Relaxed structures: AgCa on amorphous HfO2

The learned potential PET-MAD made the oxide and the electrode by melting and quenching. DFT then relaxed the atoms toward forces of 0.1 eV/Å.

A periodic stack of oxide and electrode (Ag20Ca20Hf42O84), relaxed in r2SCAN:
166
Lattice="10.5 0 0 0 10.5 0 0 0 24.9213" pbc="T T T"
O 7.206 0.891 0.026
O 10.047 0.255 0.098
Hf 8.557 5.431 0.093
O 4.036 3.736 0.158
Hf 3.225 1.863 0.362
O 1.736 5.839 0.358
Hf 6.657 2.837 0.708
Hf 5.695 10.266 0.771
O 8.595 3.468 0.859
Hf 5.969 6.872 0.965
O 1.669 8.429 0.981
O 4.488 8.595 0.996
O 7.094 8.751 1.144
O 4.092 6.201 1.318
O 9.669 8.242 1.283
O 10.007 5.466 1.431
O 5.012 1.653 1.483
O 2.364 0.469 1.559
Hf 0.218 3.581 1.692
Hf 0.461 9.982 1.77
O 2.287 3.005 1.911
O 7.637 6.182 1.961
Hf 0.795 6.895 2.126
O 5.805 4.203 2.212
Hf 3.793 4.459 2.272
O 0.156 1.647 2.49
O 7.282 2.197 2.709
O 8.996 10.109 2.776
O 5.792 10.183 2.808
Hf 8.15 8.154 2.852
O 1.253 4.958 3.164
O 5.857 7.586 3.241
Hf 4.192 8.79 3.171
O 2.526 7.521 3.33
Hf 7.463 4.452 3.441
Hf 2.237 1.451 3.471
Hf 8.934 1.389 3.684
O 9.372 3.584 3.712
O 9.86 7.239 3.661
O 3.9 2.81 3.837
O 1.171 10.096 3.769
Hf 5.569 1.46 3.87
O 3.753 0.179 4.035
O 3.999 5.424 4.013
O 7.603 6.008 4.647
O 6.31 3.537 4.81
O 7.868 8.53 4.82
O 7.264 0.909 4.885
O 1.332 2.397 5.012
Hf 0.618 4.251 4.976
Hf 2.864 6.701 5.232
O 4.224 8.329 5.217
O 9.724 0.606 5.431
Hf 4.497 4.043 5.503
Hf 6.211 7.305 5.545
Hf 9.335 7.093 5.675
O 1.082 7.618 5.679
Hf 0.752 9.661 5.673
O 2.326 4.803 5.905
O 4.854 1.486 5.998
O 9.892 5.248 6.195
Hf 8.056 10.151 6.215
O 4.801 5.987 6.318
Hf 4.308 10.116 6.466
O 2.287 10.456 6.539
O 6.177 9.16 6.614
O 9.617 8.884 6.689
O 7.66 6.944 7.02
Ca 2.272 2.197 7.281
Ca 5.878 2.157 8
Ca 8.598 5.07 8.148
Ca 4.231 5.568 8.568
Ca 6.921 8.532 8.825
Ca 8.962 1.273 9.215
Ag 4.4 10.47 9.301
Ag 0.666 3.372 9.562
Ag 3.718 2.899 10.122
Ag 3.588 8.062 10.408
Ca 1.75 0.435 10.665
Ca 0.904 6.394 10.784
Ag 8.423 6.702 10.984
Ag 6.51 0.539 11.112
Ag 9.121 9.534 11.33
Ca 6.83 4.069 11.369
Ag 3.876 5.536 11.668
Ag 9.79 2.048 11.86
Ag 1.764 3.533 12.082
Ca 6.067 8.05 12.497
Ca 2.371 8.494 13.282
Ca 4.309 2.229 13.377
Ag 9.395 7.693 13.451
Ag 1.284 1.254 13.671
Ca 9.86 4.466 13.684
Ca 8.099 0.593 13.935
Ag 5.387 5.535 14.026
Ag 2.582 5.19 14.163
Ag 7.067 3.434 14.478
Ag 0.099 9.659 14.989
Ag 7.824 6.239 15.331
Ag 3.84 7.322 15.605
Ag 1.568 3.165 15.807
Ca 0.68 6.732 16.015
Ca 2.786 0.158 16.132
Ag 5.789 1.531 16.087
Ca 6.167 9.083 16.612
Ca 5.136 4.45 16.925
Ca 8.609 3.094 17.165
Ca 10.009 9.567 17.91
O 7.322 4.703 18.123
O 10.393 7.174 18.12
Hf 8.336 6.552 18.153
O 7.88 8.604 18.194
O 2.219 0.523 18.276
Hf 1.339 2.396 18.538
O 5.214 9.672 18.771
O 9.912 2.153 18.916
O 1.655 4.349 19.022
O 4.8 4.14 19.148
Hf 3.852 0.469 19.493
O 6.712 6.785 19.484
Hf 0.83 6.133 19.649
O 9.322 5.588 19.824
Hf 6.735 8.915 19.854
O 2.884 2.273 20.019
Hf 6.491 4.825 20.011
O 9.601 10.197 20.004
O 2.911 6.277 20.089
Hf 3.275 4.243 20.474
Hf 8.807 1.452 20.601
O 7.783 3.295 20.609
O 7.03 0.394 20.72
O 2.929 9.645 20.669
O 0.954 7.804 20.859
O 5.242 8.098 21.277
O 0.781 5.025 21.445
Hf 3.185 7.747 21.407
O 8.065 8.317 21.365
O 4.651 0.852 21.525
O 4.986 4.999 21.472
Hf 9.225 4.564 21.568
Hf 10.084 9.035 21.588
O 9.994 2.666 21.888
O 7.44 5.562 21.966
O 0.844 0.037 22.237
Hf 3.024 0.162 22.539
O 3.037 3.929 22.598
Hf 6.692 7.383 22.563
O 8.67 0.634 22.651
Hf 6.393 0.783 22.718
O 2.499 6.536 22.952
O 3.142 8.858 23.248
O 6.125 2.742 23.431
Hf 4.997 4.483 23.408
Hf 1.402 4.886 23.427
O 9.813 8.436 23.428
Hf 0.031 1.456 23.457
O 9.775 5.179 23.452
O 6.617 9.384 23.523
O 2.106 1.516 23.683
O 5.071 6.654 23.868
O 4.479 0.555 24.125
O 7.667 7.148 24.353
O 0.617 3.21 24.649
Hf 8.575 9.291 24.614
O 6.567 4.834 24.823
Hf 3.029 7.402 24.783

A periodic stack of oxide and electrode (Ag20Ca20Hf42O84), relaxed in r2SCAN:
166
Lattice="10.5 0 0 0 10.5 0 0 0 24.9842" pbc="T T T"
O 4.697 9.156 0.014
Hf 1.054 0.257 0.154
O 5.164 3.483 0.232
O 0.323 8.864 0.347
O 6.603 5.495 0.468
O 9.107 7.053 0.534
O 2.958 7.238 0.521
O 7.111 8.78 0.533
O 8.454 0.372 0.691
Hf 4.473 5.488 0.665
Hf 7.595 3.756 0.988
Hf 0.804 7.069 1.179
Hf 3.61 2.519 1.306
O 5.056 0.915 1.453
Hf 7.346 7.095 1.511
O 2.39 9.966 1.637
O 1.608 3.147 1.655
Hf 3.938 8.707 1.861
O 0.238 0.573 2.007
O 5.244 6.971 2.159
O 9.269 3.108 2.295
O 3.964 4.384 2.253
O 6.903 2.493 2.469
O 0.31 5.614 2.477
Hf 8.849 1.044 2.633
O 7.725 5.326 2.73
O 10.358 8.028 2.854
O 2.448 7.721 3.059
Hf 0.987 9.624 3.237
O 3.627 2.063 3.338
Hf 0.58 3.789 3.34
O 7.298 10.389 3.282
O 7.704 7.695 3.445
Hf 5.554 0.983 3.516
O 4.739 9.534 3.502
Hf 7.653 3.748 4.101
Hf 4.261 3.952 4.244
Hf 6.181 6.38 4.208
Hf 9.517 6.607 4.151
O 9.755 10.238 4.228
O 2.19 4.671 4.322
O 0.847 2.06 4.421
O 8.518 1.986 4.589
O 9.615 4.581 4.64
O 2.304 9.971 4.729
O 5.912 2.68 4.83
Hf 2.471 6.659 4.767
O 4.386 5.816 5.102
Hf 7.743 9.327 5.057
O 0.646 6.94 5.349
Hf 2.549 1.397 5.369
O 7.264 5.313 5.488
Hf 4.346 9.438 5.529
O 5.983 8.042 5.563
O 6.209 0.105 5.726
O 8.788 7.715 5.678
Hf 9.917 1.286 5.852
O 3.661 2.949 6.079
O 3.277 7.842 6.226
Hf 5.245 1.749 6.557
O 8.84 10.24 6.645
O 1.201 1.129 6.86
O 3.838 0.291 7.03
Ca 10.346 8.351 7.076
O 9.388 2.506 7.337
Ca 5.029 6.564 7.282
Ca 8.477 4.596 7.376
Ca 8.057 1.001 8.417
Ca 0.791 2.392 8.703
Ag 6.001 3.263 8.885
Ca 3.356 9.998 9.06
Ag 9.314 6.834 9.714
Ag 0.168 9.399 9.957
Ag 4.644 7.322 10.329
Ag 9.532 4.179 10.456
Ca 1.626 6.435 10.695
Ca 7.332 8.804 10.736
Ag 6.1 1.213 10.789
Ag 9.032 1.301 11.236
Ag 1.567 0.882 11.383
Ca 6.813 5.098 11.386
Ca 3.768 3.046 11.712
Ca 3.846 9.491 12.577
Ag 9.365 6.472 12.65
Ag 4.13 6.276 12.869
Ca 0.183 3.204 13.101
Ca 10.373 9.463 13.07
Ca 7.04 1.699 13.795
Ag 1.434 6.704 13.971
Ag 2.459 1.338 14.191
Ag 2.821 4.284 14.386
Ca 6.792 7.791 14.372
Ag 5.651 4.644 14.582
Ag 8.482 4.655 14.7
Ag 2.215 9.09 15.128
Ag 4.778 10.206 15.405
Ag 0.587 4.216 16.082
Ag 7.425 10.488 16.238
Ca 0.242 0.46 16.496
Ca 9.863 7.076 16.491
Ca 4.177 2.95 16.723
Ca 3.938 6.999 16.729
Ag 7.01 5.787 16.795
Ca 8.343 3.166 17.754
O 9.862 9.12 17.82
O 2.096 7.08 18.046
O 1.679 0.007 18.162
O 3.754 4.847 18.154
O 4.237 1.743 18.611
Hf 1.796 5.132 18.591
Hf 1.074 8.603 18.86
O 1.489 2.883 19.141
O 4.827 7.389 19.094
Hf 5.43 5.411 19.219
O 7.96 1.343 19.324
O 6.421 3.534 19.344
Hf 8.532 9.835 19.251
Hf 2.517 1.171 19.491
O 6.226 9.944 19.641
O 9.377 3.974 19.654
Hf 5.933 1.453 19.773
Hf 9.212 6.4 19.935
O 8.203 8.07 20.014
Hf 4.593 8.951 20.259
O 2.508 9.215 20.313
O 10.256 9.915 20.4
O 7.131 5.743 20.525
O 0.386 7.456 20.452
O 1.779 4.934 20.632
O 4.177 0.608 20.9
Hf 0.485 3.317 20.962
Hf 7.829 3.742 20.977
O 4.56 5.428 21.132
O 1.661 1.567 21.379
O 6.556 2.193 21.579
O 9.438 5.22 21.732
O 9.274 2.511 21.93
Hf 0.765 8.887 21.9
O 5.017 8.223 22.052
Hf 6.154 6.403 22.24
Hf 2.878 5.111 22.42
O 3.855 3.145 22.499
O 2.259 7.095 22.534
Hf 3.207 1.184 22.688
O 1.222 3.839 22.817
O 6.92 4.524 22.785
O 10.012 7.772 22.977
O 2.385 9.758 23.222
Hf 5.692 2.936 23.282
O 7.623 7.189 23.327
O 7.651 10.267 23.346
O 10.265 10.304 23.366
Hf 8.922 1.397 23.545
O 5.07 0.984 23.552
Hf 9.231 5.909 23.593
O 4.604 6.18 23.635
Hf 3.597 8.091 23.628
Hf 8.892 8.881 24.32
O 7.267 2.234 24.509
O 0.004 1.958 24.641
O 0.586 5.836 24.579
O 2.611 1.594 24.672
O 9.163 4.192 24.729
O 2.865 4.535 24.689
Hf 0.897 3.811 24.821
Hf 6.313 0.101 24.964

A periodic stack of oxide and electrode (Ag20Ca20Hf42O84), relaxed in r2SCAN:
166
Lattice="10.5 0 0 0 10.5 0 0 0 25.349" pbc="T T T"
Hf 8.103 4.67 0.002
Hf 3.127 9.19 -0.001
Hf 5.482 1.718 0.063
Hf 5.44 6.75 0.327
O 1.712 0.216 0.524
O 4.355 0.199 0.86
O 9.576 7.597 0.935
O 6.708 8.485 0.926
O 1.365 5.364 1.026
O 1.719 7.98 1.028
O 6.941 0.919 1.206
O 3.966 5.453 1.407
O 6.811 5.594 1.377
O 4.179 8.036 1.513
O 5.331 3.016 1.561
O 10.365 2.043 1.656
O 2.581 2.878 1.689
O 9.18 4.628 1.681
O 9.14 9.962 1.794
Hf 0.605 3.895 2.217
Hf 5.725 9.703 2.326
Hf 2.313 0.777 2.444
Hf 2.676 6.767 2.384
Hf 8.467 1.307 2.515
Hf 10.065 8.408 2.79
Hf 4.233 3.83 2.894
Hf 7.712 5.154 3.204
O 1.043 9.879 3.21
O 3.866 10.329 3.343
O 2.363 4.74 3.417
O 0.864 6.949 3.36
O 7.945 3.142 3.475
O 7.156 0.146 3.612
O 8.581 6.956 3.588
O 5.627 8.477 3.828
O 10.301 4.441 3.945
O 5.557 5.14 3.875
O 1.645 1.759 4.113
O 9.459 1.27 4.377
O 3.262 7.074 4.357
O 4.2 2.733 4.634
O 9.511 9.047 4.691
Hf 1.255 5.688 4.958
Hf 4.173 9.043 5.059
Hf 0.62 0.099 5.213
Hf 9.19 3.193 5.293
O 8.105 5.129 5.421
Hf 7.952 10.437 5.505
Hf 4.609 5.792 5.617
Hf 8.746 7.207 5.64
Hf 2.233 2.779 5.745
O 2.36 9.787 5.909
O 5.394 0.015 6.005
O 7.463 2.004 6.043
O 0.594 3.932 6.116
Hf 5.407 2.047 6.208
O 2.83 5.045 6.189
O 0.108 6.74 6.187
O 7.518 8.643 6.288
O 4.827 7.572 6.418
O 9.612 0.139 6.692
O 5.415 4.254 6.747
O 3.54 2.15 7.142
Ca 7.41 4.549 7.723
Ca 2.587 0.266 8.035
Ca 6.052 8.68 7.984
Ca 0.509 5.303 8.077
Ca 9.088 1.251 8.513
Ca 4.09 3.871 8.673
Ag 8.68 7.13 8.767
Ag 5.721 1.123 9.323
Ag 1.081 2.695 9.664
Ag 3.708 6.937 9.763
Ag 6.955 3.241 10.535
Ag 8.788 9.082 10.619
Ag 4.444 9.493 10.697
Ag 2.048 4.997 10.886
Ca 6.84 6.609 11.123
Ag 10.488 0.663 11.267
Ca 1.179 8.113 11.431
Ca 3.009 1.649 11.632
Ca 9.673 3.792 11.986
Ca 7.126 0.362 12.307
Ag 4.137 7.237 12.559
Ca 5.724 3.851 13.246
Ag 8.86 7.977 13.267
Ag 4.078 10.031 13.548
Ca 2.32 5.147 13.994
Ca 0.541 0.564 14.291
Ag 7.985 5.509 14.537
Ag 3.596 2.166 14.689
Ag 8.154 2.421 14.806
Ag 2.506 8.121 14.801
Ca 5.908 7.78 14.996
Ag 5.947 0.882 15.275
Ag 8.364 9.948 15.279
Ag 10.195 4.127 15.379
Ca 10.301 7.339 16.261
Ag 3.485 6.234 16.77
Ca 3.461 10.348 16.866
Ca 2.041 3.414 17.043
Ca 5.955 3.977 17.029
Ca 9.128 1.393 17.887
O 1.72 0.927 18.08
O 0.08 7.827 18.4
O 3.028 8.999 18.762
O 4.49 0.681 19.022
O 3.173 3.45 19.01
Hf 1.055 9.465 19.023
O 6.726 8.657 19.136
O 7.39 0.932 19.243
O 6.552 3.497 19.204
O 8.697 5.647 19.405
Hf 2.828 1.613 19.63
O 9.687 2.711 19.64
O 9.804 10.405 19.58
O 4.897 6.885 19.729
Hf 3.524 5.302 19.775
Hf 4.751 8.998 19.816
O 1.682 5.753 19.963
Hf 6.901 6.829 19.97
Hf 10.437 6.671 20.127
Hf 5.877 1.777 20.223
Hf 8.236 3.918 20.314
Hf 8.001 9.838 20.343
O 1.657 0.353 20.711
O 0.951 8.358 20.84
O 8.671 7.851 20.887
O 6.019 10.341 21.106
O 3.989 1.838 21.341
Hf 10.357 1.534 21.352
O 4.385 4.703 21.478
O 7.161 5.454 21.578
O 3.843 8.902 21.578
O 6.65 2.809 21.817
O 1.363 2.898 21.786
O 8.592 0.556 21.861
O 10.004 5.743 21.887
O 9.088 3.261 22.055
Hf 1.992 9.33 22.262
Hf 8.375 6.972 22.809
Hf 5.758 4.536 22.864
Hf 2.807 1.83 22.957
Hf 5.532 9.453 22.964
O 1.073 0.521 23.106
Hf 0.148 4.099 23.172
Hf 8.082 1.864 23.358
O 7.322 8.667 23.541
O 3.536 10.466 23.54
O 6.284 0.697 23.792
O 9.728 8.13 23.845
O 1.662 5.426 23.893
O 1.894 8.251 23.905
O 6.953 6.016 24.111
O 4.078 2.83 24.177
O 4.518 5.387 24.329
O 9.517 5.614 24.291
O 1.533 2.913 24.403
O 6.792 3.295 24.447
O 4.693 8.215 24.355
O 8.977 0.421 24.643
O 9.363 3.09 24.685
Hf 0.214 1.372 24.941
Hf 0.579 6.98 24.92
Hf 2.918 4.399 25.139
Hf 8.445 9.063 25.33
